Relaxed structures: I4/mmm SrGa4(101) on P63/mmc Re(10-10)

2 cells of SrGa4(101) on 4 of Re(10-10), with [010] along [0001]; the film is strained by +1.0% and −4.5% in the plane and +1.5% along its normal. The learned potential PET-MAD placed the film on the substrate, for up to three pairs of terminations. DFT then relaxed up to 6 Å on each side of the interface, with the rest of the substrate held and the rest of the film rigid, and the same atoms of each slab alone.

The interface (24 Ga, 40 Re and 6 Sr atoms), relaxed in r2SCAN+rVV10:
70
Lattice="0 4.4478 0 -11.0039 0 0 0 0 35.84" pbc="T T F"
Re -11.003 3.332 6.684
Re -8.252 3.332 6.684
Re -5.501 3.332 6.684
Re -2.75 3.332 6.684
Re -9.63 1.11 7.326
Re -6.879 1.11 7.326
Re -4.128 1.11 7.326
Re -1.377 1.11 7.326
Re -9.629 3.332 8.906
Re -6.878 3.332 8.906
Re -4.127 3.332 8.906
Re -1.376 3.332 8.906
Re -8.253 1.11 9.718
Re -5.502 1.11 9.718
Re -2.751 1.11 9.718
Re 0 1.11 9.718
Re -8.253 3.336 11.326
Re -5.502 3.336 11.326
Re -2.751 3.336 11.326
Re 0 3.336 11.326
Re -9.626 1.111 12.12
Re -6.876 1.111 12.123
Re -4.131 1.111 12.127
Re -1.378 1.111 12.114
Re -9.625 3.336 13.708
Re -6.882 3.336 13.718
Re -4.128 3.335 13.705
Re -1.395 3.335 13.706
Re -10.997 1.112 14.481
Re -8.249 1.112 14.541
Re -5.502 1.112 14.51
Re -2.751 1.112 14.52
Re -5.479 3.336 16.04
Re -0.006 3.336 16.003
Re -8.24 3.336 16.075
Re -2.773 3.336 16.068
Re -1.39 1.112 16.827
Re -9.668 1.112 16.873
Re -6.846 1.112 16.861
Re -4.115 1.111 16.943
Ga -1.407 3.336 18.331
Ga -9.727 3.336 18.367
Ga -6.683 3.336 18.418
Ga -4.122 3.335 18.6
Ga -8.214 1.109 19.037
Ga -0.013 1.113 19.205
Ga -2.744 1.111 19.315
Ga -8.267 3.329 20.456
Sr -5.76 1.113 20.947
Sr -0.666 3.338 21.402
Ga -9.27 1.12 21.83
Ga -3.792 3.341 22.12
Ga -2.657 1.118 22.683
Ga -8.101 3.357 22.872
Ga -0.336 1.108 23.719
Ga -5.838 3.332 23.719
Ga -4.638 1.113 24.313
Ga -10.139 3.337 24.313
Sr -7.799 1.127 25.322
Sr -2.297 3.351 25.322
Ga -11 1.132 26.294
Ga -5.498 3.356 26.294
Ga -4.279 1.135 26.92
Ga -9.78 3.359 26.92
Ga -1.957 1.126 27.94
Ga -7.459 3.35 27.94
Ga -6.355 1.126 28.655
Ga -0.853 3.35 28.655
Sr -9.602 1.13 29.216
Sr -4.1 3.354 29.216

The strained slab of I4/mmm SrGa4(101) alone (24 Ga and 6 Sr atoms), relaxed in r2SCAN+rVV10:
30
Lattice="0 4.4478 0 -11.0039 0 0 0 0 25.6" pbc="T T F"
Ga -7.641 0.886 7.192
Ga -2.138 3.635 7.2
Ga -1.121 1.385 7.578
Ga -6.604 3.132 7.596
Ga -9.79 1.307 8.527
Ga -4.268 3.105 8.544
Ga -3.094 0.946 9.338
Ga -8.588 3.479 9.33
Sr -6.194 1.119 10.38
Sr -0.691 3.342 10.38
Ga -9.37 1.106 11.242
Ga -3.863 3.379 11.251
Ga -2.65 1.178 11.93
Ga -8.155 3.317 11.927
Ga -0.375 1.11 12.852
Ga -5.877 3.334 12.852
Ga -4.676 1.116 13.446
Ga -10.178 3.34 13.446
Sr -7.838 1.13 14.455
Sr -2.336 3.354 14.455
Ga -0.035 1.135 15.427
Ga -5.538 3.359 15.427
Ga -4.317 1.138 16.053
Ga -9.819 3.361 16.053
Ga -1.996 1.129 17.073
Ga -7.498 3.353 17.073
Ga -6.394 1.129 17.788
Ga -0.892 3.352 17.788
Sr -9.641 1.133 18.349
Sr -4.139 3.357 18.349

The interface (24 Ga, 40 Re and 6 Sr atoms), relaxed in r2SCAN+rVV10:
70
Lattice="0 4.4478 0 -11.0039 0 0 0 0 36" pbc="T T F"
Re -11.003 3.332 6.524
Re -8.252 3.332 6.524
Re -5.501 3.332 6.524
Re -2.75 3.332 6.524
Re -9.63 1.11 7.166
Re -6.879 1.11 7.166
Re -4.128 1.11 7.166
Re -1.377 1.11 7.166
Re -9.629 3.332 8.746
Re -6.878 3.332 8.746
Re -4.127 3.332 8.746
Re -1.376 3.332 8.746
Re -8.253 1.11 9.558
Re -5.502 1.11 9.558
Re -2.751 1.11 9.558
Re 0 1.11 9.558
Re -8.253 3.336 11.166
Re -5.502 3.336 11.166
Re -2.751 3.336 11.166
Re 0 3.336 11.166
Re -4.133 1.112 11.947
Re -1.364 1.111 11.942
Re -9.622 1.112 11.97
Re -6.878 1.111 11.973
Re -4.136 3.335 13.538
Re -1.371 3.335 13.537
Re -9.622 3.335 13.562
Re -6.885 3.336 13.564
Re -2.751 1.112 14.262
Re -10.991 1.111 14.37
Re -8.249 1.112 14.377
Re -5.504 1.112 14.386
Re -8.242 3.336 15.914
Re -5.453 3.336 15.895
Re -2.756 3.336 15.876
Re -0.047 3.337 15.901
Re -1.467 1.111 16.607
Re -9.641 1.111 16.733
Re -4.06 1.112 16.661
Re -6.854 1.113 16.75
Ga -9.595 3.341 18.269
Ga -6.886 3.338 18.266
Ga -0.185 1.133 18.751
Ga -5.302 1.114 18.872
Sr -2.738 3.342 19.405
Sr -8.288 1.115 20.135
Ga -5.989 3.341 20.813
Ga -0.512 1.12 21.143
Ga -10.262 3.344 21.316
Ga -4.796 1.119 21.364
Ga -2.623 1.093 22.444
Ga -8.034 3.335 22.471
Ga -6.815 1.111 23.008
Ga -1.343 3.323 22.951
Sr -10.015 1.112 24.013
Sr -4.513 3.336 24.013
Ga -2.206 1.121 25.042
Ga -7.708 3.345 25.042
Ga -6.448 1.125 25.573
Ga -0.946 3.349 25.573
Ga -4.245 1.099 26.657
Ga -9.747 3.322 26.657
Ga -8.515 1.102 27.035
Ga -3.014 3.326 27.035
Sr -0.731 1.112 28.234
Sr -6.233 3.336 28.234
Ga -4.023 1.118 29.416
Ga -9.525 3.342 29.416
Ga -8.401 1.115 29.602
Ga -2.899 3.338 29.602

The strained slab of I4/mmm SrGa4(101) alone (24 Ga and 6 Sr atoms), relaxed in r2SCAN+rVV10:
30
Lattice="0 4.4478 0 -11.0039 0 0 0 0 25.6" pbc="T T F"
Ga -0.467 1.085 7.214
Ga -5.968 3.309 7.214
Ga -4.907 1.086 7.309
Ga -10.409 3.309 7.309
Sr -8.2 1.104 8.618
Sr -2.698 3.328 8.618
Ga -0.462 1.121 9.833
Ga -5.964 3.345 9.833
Ga -4.754 1.123 10.124
Ga -10.256 3.346 10.124
Ga -2.561 1.096 11.23
Ga -8.063 3.32 11.23
Ga -6.82 1.099 11.765
Ga -1.318 3.323 11.765
Sr -9.995 1.108 12.786
Sr -4.493 3.332 12.786
Ga -2.186 1.117 13.816
Ga -7.688 3.341 13.816
Ga -6.428 1.121 14.347
Ga -0.926 3.345 14.347
Ga -4.224 1.094 15.431
Ga -9.726 3.318 15.431
Ga -8.495 1.098 15.809
Ga -2.993 3.322 15.809
Sr -0.711 1.108 17.008
Sr -6.213 3.332 17.008
Ga -4.002 1.114 18.19
Ga -9.504 3.338 18.19
Ga -8.38 1.111 18.376
Ga -2.878 3.334 18.376

The interface (24 Ga, 40 Re and 6 Sr atoms), relaxed in r2SCAN+rVV10:
70
Lattice="0 4.4478 0 -11.0039 0 0 0 0 38.4" pbc="T T F"
Re -11.003 3.332 7.389
Re -8.252 3.332 7.389
Re -5.501 3.332 7.389
Re -2.75 3.332 7.389
Re -9.63 1.11 8.032
Re -6.879 1.11 8.032
Re -4.128 1.11 8.032
Re -1.377 1.11 8.032
Re -9.629 3.332 9.612
Re -6.878 3.332 9.612
Re -4.127 3.332 9.612
Re -1.376 3.332 9.612
Re -8.253 1.11 10.424
Re -5.502 1.11 10.424
Re -2.751 1.11 10.424
Re 0 1.11 10.424
Re -8.253 3.336 12.032
Re -5.502 3.336 12.032
Re -2.751 3.336 12.032
Re 0 3.336 12.032
Re -9.626 1.122 12.813
Re -6.88 1.111 12.818
Re -4.124 1.102 12.813
Re -1.378 1.114 12.818
Re -6.891 3.346 14.422
Re -4.12 3.322 14.424
Re -1.389 3.326 14.421
Re -9.622 3.35 14.424
Re -8.258 1.129 15.211
Re -5.505 1.088 15.172
Re -2.756 1.094 15.21
Re -0.003 1.135 15.172
Re -5.538 3.286 16.741
Re -0.037 3.384 16.741
Re -2.783 3.29 16.81
Re -8.285 3.382 16.811
Re -4.138 1.02 17.504
Re -6.848 1.054 17.513
Re -9.64 1.203 17.503
Re -1.347 1.17 17.513
Ga -2.733 0.164 19.543
Ga -8.233 2.078 19.533
Sr -5.169 2.606 19.971
Sr -10.674 4.074 19.971
Ga -2.172 2.329 21.033
Ga -7.673 4.362 21.021
Ga -5.462 0.095 22.39
Ga -10.964 2.149 22.396
Ga -4.19 2.284 22.869
Ga -9.69 4.409 22.866
Sr -1.98 0.008 23.849
Sr -7.484 2.242 23.847
Ga -5.118 0.023 24.939
Ga -10.619 2.245 24.942
Ga -9.425 0.024 25.512
Ga -3.923 2.248 25.512
Ga -7.156 0.002 26.423
Ga -1.654 2.226 26.423
Ga -0.455 0.007 27.114
Ga -5.957 2.231 27.114
Sr -3.634 0.015 28.009
Sr -9.136 2.239 28.009
Ga -6.746 0.023 29.015
Ga -1.244 2.247 29.015
Ga -0.032 0.026 29.821
Ga -5.534 2.25 29.821
Ga -8.727 0.007 30.678
Ga -3.225 2.231 30.678
Ga -2.191 0.009 31.12
Ga -7.693 2.233 31.12

The strained slab of I4/mmm SrGa4(101) alone (24 Ga and 6 Sr atoms), relaxed in r2SCAN+rVV10:
30
Lattice="0 4.4478 0 -11.0039 0 0 0 0 25.6" pbc="T T F"
Sr -0.232 0.01 7.235
Sr -5.734 2.233 7.235
Ga -3.497 0.012 7.797
Ga -8.998 2.236 7.797
Ga -7.905 0.012 8.517
Ga -2.404 2.236 8.517
Ga -5.592 0.006 9.513
Ga -0.09 2.23 9.513
Ga -9.866 0.007 10.178
Ga -4.364 2.231 10.178
Sr -2.043 0.01 11.15
Sr -7.545 2.234 11.15
Ga -5.212 0.018 12.156
Ga -10.714 2.241 12.156
Ga -9.508 0.021 12.751
Ga -4.006 2.244 12.751
Ga -1.737 2.222 13.663
Ga -7.239 4.446 13.663
Ga -0.538 0.003 14.354
Ga -6.04 2.227 14.354
Sr -3.717 0.012 15.248
Sr -9.219 2.235 15.248
Ga -6.829 0.02 16.255
Ga -1.327 2.244 16.255
Ga -0.115 0.022 17.061
Ga -5.617 2.246 17.061
Ga -8.81 0.003 17.918
Ga -3.309 2.227 17.918
Ga -2.274 0.005 18.36
Ga -7.776 2.229 18.36
